Relaxed structures from a DFT study of one Li atom on free-standing pristine monolayer 1H-MoTe2

They can include metastable forms and reference structures, such as a clean host or a free molecule. Learned potentials proposed many of the starting structures, and made any amorphous part.

A slab (LiMo21Te42, net moment 1 μB), relaxed in r2SCAN+rVV10:
64
Lattice="15.928 3.0653 0 -10.6187 12.2614 0 0 0 18" pbc="T T F"
Te 1.768 1.025 6.418
Te 5.315 1.026 6.377
Te -0.01 4.088 6.38
Te 3.542 4.088 6.383
Te 7.079 4.087 6.378
Te 10.616 4.09 6.379
Te 14.15 4.093 6.377
Te -5.312 7.148 6.383
Te 1.765 7.147 6.376
Te -1.775 7.159 6.376
Te 5.31 7.153 6.379
Te 8.846 7.151 6.379
Te 12.386 7.15 6.378
Te -7.079 10.216 6.42
Te -3.537 10.225 6.379
Te 0.005 10.219 6.377
Te 3.541 10.211 6.379
Te 7.076 10.21 6.376
Te -1.773 13.286 6.378
Te 1.765 13.287 6.383
Te 5.306 13.283 6.421
Mo 7.076 2.046 8.178
Mo 10.61 2.045 8.173
Mo -0.039 2.058 8.186
Mo 3.578 2.056 8.185
Mo -1.776 5.118 8.172
Mo 1.762 5.106 8.174
Mo 5.313 5.114 8.172
Mo 8.847 5.109 8.172
Mo 12.387 5.108 8.178
Mo -3.541 8.182 8.174
Mo -0.001 8.174 8.169
Mo 3.532 8.167 8.172
Mo 7.079 8.176 8.178
Mo 10.62 8.167 8.172
Mo -8.849 11.243 8.209
Mo -1.763 11.24 8.172
Mo 1.775 11.237 8.174
Mo 5.313 11.199 8.186
Mo 8.838 11.197 8.185
Mo -5.279 11.265 8.186
Mo 3.505 14.334 8.185
Te 5.329 1.034 9.988
Te 1.769 1.081 9.954
Te -3.542 4.089 9.967
Te -0.016 4.108 9.972
Te 3.547 4.107 9.968
Te 7.081 4.093 9.967
Te 10.61 4.088 9.967
Te 14.137 4.1 9.988
Te -5.298 7.134 9.968
Te 1.762 7.15 9.966
Te 8.85 7.147 9.967
Te -1.772 7.16 9.966
Te 5.306 7.151 9.967
Te -7.032 10.188 9.952
Te -3.517 10.221 9.972
Te 0.004 10.215 9.965
Te 3.528 10.196 9.972
Te 7.077 10.195 9.988
Te -1.77 13.284 9.967
Te 1.746 13.282 9.969
Te 5.258 13.256 9.952
Li -8.851 11.238 11.624

A slab (LiMo21Te42, net moment 1 μB), relaxed in r2SCAN+rVV10:
64
Lattice="15.928 3.0653 0 -10.6187 12.2614 0 0 0 18" pbc="T T F"
Te 1.779 1.027 6.31
Te 5.313 1.027 6.301
Te -0.002 4.097 6.295
Te 3.544 4.091 6.298
Te 7.079 4.088 6.294
Te 10.614 4.093 6.296
Te 14.15 4.092 6.317
Te -5.313 7.154 6.295
Te -1.776 7.152 6.295
Te 1.769 7.152 6.295
Te 5.309 7.151 6.296
Te 8.846 7.152 6.297
Te 12.379 7.155 6.296
Te -7.077 10.217 6.294
Te -3.541 10.22 6.295
Te -0.001 10.215 6.294
Te 3.537 10.211 6.296
Te 7.076 10.212 6.3
Te -1.769 13.286 6.297
Te 1.763 13.278 6.294
Te 5.309 13.271 6.31
Mo 7.084 2.048 8.092
Mo 0.007 2.068 8.091
Mo 3.558 2.06 8.1
Mo 10.618 2.052 8.091
Mo -1.78 5.108 8.091
Mo 1.771 5.112 8.091
Mo 5.314 5.111 8.092
Mo 8.845 5.107 8.092
Mo 12.36 5.126 8.1
Mo -7.08 8.177 8.092
Mo -3.543 8.176 8.088
Mo -0.004 8.172 8.088
Mo 3.538 8.171 8.091
Mo 7.078 8.169 8.092
Mo 10.614 8.178 8.092
Mo -8.834 11.23 8.093
Mo -5.31 11.238 8.092
Mo -1.77 11.239 8.088
Mo 1.768 11.235 8.091
Mo 5.304 11.212 8.099
Mo 3.522 14.286 8.091
Te 1.785 1.031 9.867
Te -3.552 4.104 9.891
Te -0.003 4.104 9.885
Te 3.547 4.105 9.888
Te 7.078 4.088 9.888
Te 10.6 4.088 9.891
Te 14.143 4.095 9.856
Te -5.31 7.156 9.884
Te -1.775 7.155 9.881
Te 1.766 7.154 9.883
Te 5.309 7.152 9.885
Te 8.847 7.151 9.885
Te -7.069 10.213 9.888
Te -3.537 10.218 9.882
Te -0.004 10.214 9.881
Te 3.526 10.202 9.889
Te 7.086 10.203 9.886
Te -5.293 13.284 9.886
Te -1.768 13.283 9.882
Te 1.756 13.274 9.886
Te 5.309 13.262 9.866
Li 15.915 3.066 11.706

A slab (LiMo21Te42, net moment 1 μB), relaxed in r2SCAN+rVV10:
64
Lattice="15.928 3.0653 0 -10.6187 12.2614 0 0 0 18" pbc="T T F"
Te 5.358 1.032 6.369
Te -3.553 4.104 6.41
Te -0.006 4.118 6.417
Te 3.535 4.117 6.418
Te 7.074 4.1 6.405
Te 10.597 4.111 6.397
Te 14.102 4.101 6.37
Te -5.316 7.181 6.407
Te -1.77 7.18 6.403
Te 1.769 7.2 6.386
Te 5.307 7.18 6.405
Te 8.837 7.177 6.403
Te -3.532 10.246 6.411
Te 0.009 10.249 6.399
Te -7.082 10.265 6.436
Te 3.551 10.253 6.406
Te 7.08 10.251 6.414
Te -1.758 13.307 6.396
Te 1.771 13.313 6.408
Te 5.316 13.334 6.435
Te 1.768 1.103 6.49
Mo 7.095 2.046 8.204
Mo -0.158 2.064 8.212
Mo 3.693 2.062 8.212
Mo 10.614 2.071 8.199
Mo -1.788 5.143 8.197
Mo 5.318 5.139 8.198
Mo 8.835 5.13 8.198
Mo 12.361 5.112 8.204
Mo 1.764 5.194 8.2
Mo -7.079 8.197 8.213
Mo -3.541 8.199 8.2
Mo 0.009 8.21 8.196
Mo 3.53 8.207 8.198
Mo 7.075 8.203 8.204
Mo 10.606 8.198 8.199
Mo -8.848 11.268 8.238
Mo -5.285 11.293 8.212
Mo -1.753 11.272 8.198
Mo 1.776 11.268 8.2
Mo 5.314 11.266 8.213
Mo 3.518 14.359 8.212
Te 1.768 1.159 9.93
Te 5.372 1.039 10.05
Te -3.553 4.108 9.988
Te -0.014 4.138 9.987
Te 3.542 4.137 9.987
Te 7.076 4.106 9.992
Te 10.591 4.11 10
Te 14.089 4.108 10.048
Te -5.301 7.165 9.998
Te -1.768 7.181 9.991
Te 1.766 7.203 10.009
Te 5.303 7.177 9.992
Te 8.841 7.172 9.994
Te -7.032 10.236 9.993
Te -3.513 10.241 9.992
Te 0.008 10.246 9.995
Te 3.536 10.237 9.999
Te 7.08 10.235 10.006
Te -1.754 13.305 10.002
Te 1.752 13.308 9.996
Te 5.266 13.305 9.994
Li -8.845 11.369 11.632

A slab (LiMo21Te42, net moment 1 μB), relaxed in r2SCAN+rVV10:
64
Lattice="15.928 3.0653 0 -10.6187 12.2614 0 0 0 18" pbc="T T F"
Te 0 4.226 7.081
Te -6.96 10.146 7.082
Te 1.648 13.217 7.079
Te -3.53 4.091 7.198
Te 3.53 4.109 7.207
Te 7.055 4.085 7.208
Te 10.599 4.071 7.204
Te -5.298 7.132 7.209
Te 8.856 7.138 7.209
Te -1.781 7.165 7.208
Te 1.782 7.176 7.209
Te 5.315 7.171 7.211
Te -3.523 10.221 7.207
Te -0.006 10.202 7.207
Te 3.53 10.229 7.2
Te 7.101 10.212 7.206
Te -5.316 13.269 7.201
Te -1.797 13.283 7.206
Te 1.771 1.027 7.279
Te 14.151 4.087 7.279
Te 5.313 13.278 7.279
Li -0.001 0.001 8.997
Mo 7.055 2.033 9.001
Mo 3.587 2.078 9.001
Mo -0.005 2.41 8.999
Mo -1.743 5.116 9.001
Mo 1.736 5.127 9.002
Mo 5.293 5.13 9.003
Mo 8.833 5.087 9
Mo 12.33 5.136 8.998
Mo -7.051 8.193 9.002
Mo -3.545 8.181 9.002
Mo -0.003 8.168 9.002
Mo 3.54 8.201 9.003
Mo 7.101 8.177 9.003
Mo 10.637 8.16 9.001
Mo -8.53 11.06 9
Mo -5.317 11.209 9.002
Mo -1.763 11.241 9.001
Mo 5.314 11.18 9.002
Mo 1.747 11.264 9.001
Mo 3.223 14.119 8.998
Mo -0.001 14.27 8.999
Te 1.769 1.026 10.72
Te 14.15 4.086 10.717
Te 5.312 13.28 10.719
Te -3.529 4.089 10.803
Te 3.529 4.108 10.797
Te 7.057 4.084 10.794
Te 10.6 4.07 10.795
Te -5.298 7.131 10.796
Te 8.858 7.136 10.794
Te -1.782 7.165 10.795
Te 1.781 7.175 10.797
Te 5.315 7.17 10.796
Te -3.523 10.221 10.797
Te -0.006 10.204 10.796
Te 3.529 10.232 10.803
Te 7.1 10.214 10.799
Te -5.315 13.27 10.802
Te -1.796 13.284 10.795
Te -0.001 4.224 10.92
Te -6.962 10.149 10.921
Te 1.649 13.219 10.919

A slab (LiMo21Te42, net moment 1 μB), relaxed in r2SCAN+rVV10:
64
Lattice="15.928 3.0653 0 -10.6187 12.2614 0 0 0 18" pbc="T T F"
Te -6.899 9.977 6.346
Te 1.632 1.255 6.355
Te -0.04 4.172 6.442
Te 3.511 4.252 6.353
Te -5.237 7.037 6.444
Te -3.397 10.126 6.362
Te 10.574 4.041 6.512
Te 14.11 4.01 6.532
Te 7.018 4.05 6.474
Te -1.749 7.14 6.467
Te 8.82 7.128 6.497
Te 12.388 7.086 6.503
Te 1.76 7.226 6.48
Te 5.298 7.191 6.503
Te 7.015 10.247 6.539
Te 0.049 10.255 6.521
Te -5.498 13.183 6.494
Te -1.827 13.254 6.466
Te 3.584 10.306 6.56
Te 1.81 13.297 6.583
Te 5.718 13.524 7.116
Mo -7.576 11.96 8.077
Mo 6.983 1.98 8.237
Mo 3.373 2.346 8.201
Mo -5.108 10.966 8.203
Mo -0.161 2.183 8.265
Mo -1.775 5.129 8.281
Mo 5.251 5.108 8.265
Mo 8.786 5.075 8.282
Mo 12.348 5.063 8.314
Mo 1.764 5.16 8.256
Mo -3.511 8.149 8.261
Mo 10.623 8.121 8.287
Mo -0.022 8.191 8.287
Mo 3.518 8.203 8.302
Mo 7.076 8.174 8.308
Mo 8.931 11.037 8.26
Mo -1.795 11.22 8.277
Mo -0.092 14.251 8.303
Mo 1.79 11.25 8.363
Mo 5.297 11.191 8.464
Mo 3.47 14.339 8.459
Te 1.63 1.059 9.933
Te -7.065 10.068 9.941
Te -5.537 13.164 9.877
Te 6.996 4.017 10.043
Te 10.546 4.047 10.085
Te -0.013 4.164 10.09
Te 3.492 4.186 10.124
Te -5.238 7.072 10.095
Te -1.77 7.144 10.085
Te 5.292 7.145 10.076
Te 8.836 7.103 10.085
Te 12.385 7.123 10.083
Te 1.74 7.178 10.081
Te -3.476 10.14 10.13
Te -0.023 10.222 10.097
Te 7.123 10.176 10.148
Te -1.893 13.254 10.075
Te 14.109 4.142 10.156
Te 3.493 10.167 10.193
Te 1.655 13.285 10.171
Te 5.034 13.145 10.471
Li -8.814 11.243 11.654

A slab (LiMo21Te42, net moment 1 μB), relaxed in r2SCAN+rVV10:
64
Lattice="15.928 3.0653 0 -10.6187 12.2614 0 0 0 18" pbc="T T F"
Te 3.544 4.28 6.905
Te -3.399 10.122 6.913
Te 1.722 1.211 6.963
Te -0.022 4.144 7.003
Te 7.058 4.1 7.039
Te -5.259 7.072 7.016
Te -1.772 7.113 7.047
Te 1.74 7.186 7.044
Te -6.948 10.083 6.974
Te -1.809 13.26 7.031
Te 10.604 4.06 7.085
Te 12.391 7.087 7.07
Te 5.32 7.212 7.074
Te 8.842 7.157 7.072
Te 0.013 10.216 7.071
Te 3.503 10.223 7.105
Te -5.393 13.246 7.065
Te 1.727 13.25 7.106
Te 14.154 3.984 7.159
Te 7.011 10.274 7.155
Te 5.318 13.289 7.363
Mo -7.387 12.096 8.718
Mo 7.047 2.038 8.807
Mo 3.447 2.421 8.778
Mo 1.765 5.128 8.827
Mo 5.277 5.135 8.833
Mo -3.528 8.158 8.834
Mo -5.045 10.985 8.782
Mo -1.802 11.208 8.839
Mo -0.052 2.196 8.85
Mo -1.769 5.09 8.853
Mo 8.818 5.102 8.855
Mo 12.37 5.076 8.89
Mo -6.959 8.045 8.855
Mo 10.645 8.145 8.864
Mo -0.037 8.162 8.851
Mo 3.49 8.159 8.867
Mo 7.093 8.185 8.885
Mo 1.726 11.216 8.918
Mo -0.082 14.254 8.868
Mo 5.161 11.155 9.012
Mo 3.38 14.203 9.01
Li 6.447 13.95 9.556
Te -5.432 13.228 10.477
Te 1.743 1.117 10.602
Te 7.034 4.066 10.622
Te -1.786 7.122 10.646
Te 5.308 7.166 10.648
Te -7.026 10.151 10.594
Te -1.873 13.255 10.642
Te 10.574 4.06 10.656
Te 14.161 4.077 10.679
Te 0.002 4.151 10.684
Te 3.529 4.225 10.716
Te -5.243 7.095 10.687
Te 1.719 7.142 10.65
Te 8.857 7.133 10.663
Te 12.396 7.118 10.668
Te -3.46 10.139 10.721
Te -0.058 10.186 10.667
Te 7.095 10.225 10.685
Te 3.41 10.095 10.757
Te 1.577 13.233 10.757
Te 4.871 13.035 11.095

A slab (LiMo21Te42, net moment 1 μB), relaxed in r2SCAN+rVV10:
64
Lattice="15.928 3.0653 0 -10.6187 12.2614 0 0 0 18" pbc="T T F"
Te 3.529 4.229 7.099
Te -3.413 10.123 7.09
Te 5.117 13.178 7.14
Te 1.721 1.129 7.197
Te 7.036 4.073 7.209
Te 10.569 4.054 7.216
Te 14.121 4.057 7.234
Te -0.017 4.151 7.152
Te -5.244 7.092 7.169
Te -1.768 7.121 7.192
Te 8.84 7.148 7.204
Te 12.385 7.116 7.205
Te 1.741 7.16 7.202
Te 5.315 7.184 7.213
Te -6.985 10.11 7.186
Te -0.005 10.203 7.207
Te 3.479 10.175 7.171
Te 7.065 10.263 7.224
Te 1.647 13.243 7.156
Te -1.847 13.251 7.19
Te -5.414 13.214 7.297
Mo 7.042 2.025 9
Mo -0.079 2.214 8.998
Mo 3.451 2.389 9.001
Mo -1.762 5.106 8.999
Mo 1.76 5.114 9
Mo 5.27 5.124 9
Mo 8.802 5.104 9
Mo 12.345 5.084 8.998
Mo -6.958 8.062 9
Mo -3.508 8.154 9
Mo -0.03 8.16 9
Mo 3.504 8.167 9
Mo 7.091 8.198 8.999
Mo 10.63 8.155 9
Mo -5.026 10.958 9.001
Mo -1.794 11.207 9
Mo 1.75 11.229 8.998
Mo 5.19 11.165 8.997
Li -10.027 11.722 8.988
Mo -7.37 12.045 9.001
Mo -0.096 14.242 8.999
Mo 3.325 14.225 8.997
Te -5.414 13.214 10.704
Te 1.718 1.127 10.8
Te -0.017 4.149 10.846
Te 7.036 4.073 10.792
Te 10.57 4.054 10.782
Te 14.121 4.056 10.761
Te -5.244 7.091 10.831
Te -1.767 7.12 10.807
Te 8.84 7.148 10.795
Te 12.385 7.115 10.793
Te 1.741 7.161 10.797
Te 5.315 7.185 10.786
Te -6.982 10.11 10.816
Te -0.004 10.203 10.791
Te 3.48 10.178 10.826
Te 7.063 10.264 10.773
Te 1.65 13.244 10.84
Te 5.125 13.183 10.844
Te -1.846 13.251 10.81
Te 3.528 4.229 10.902
Te -3.411 10.123 10.91
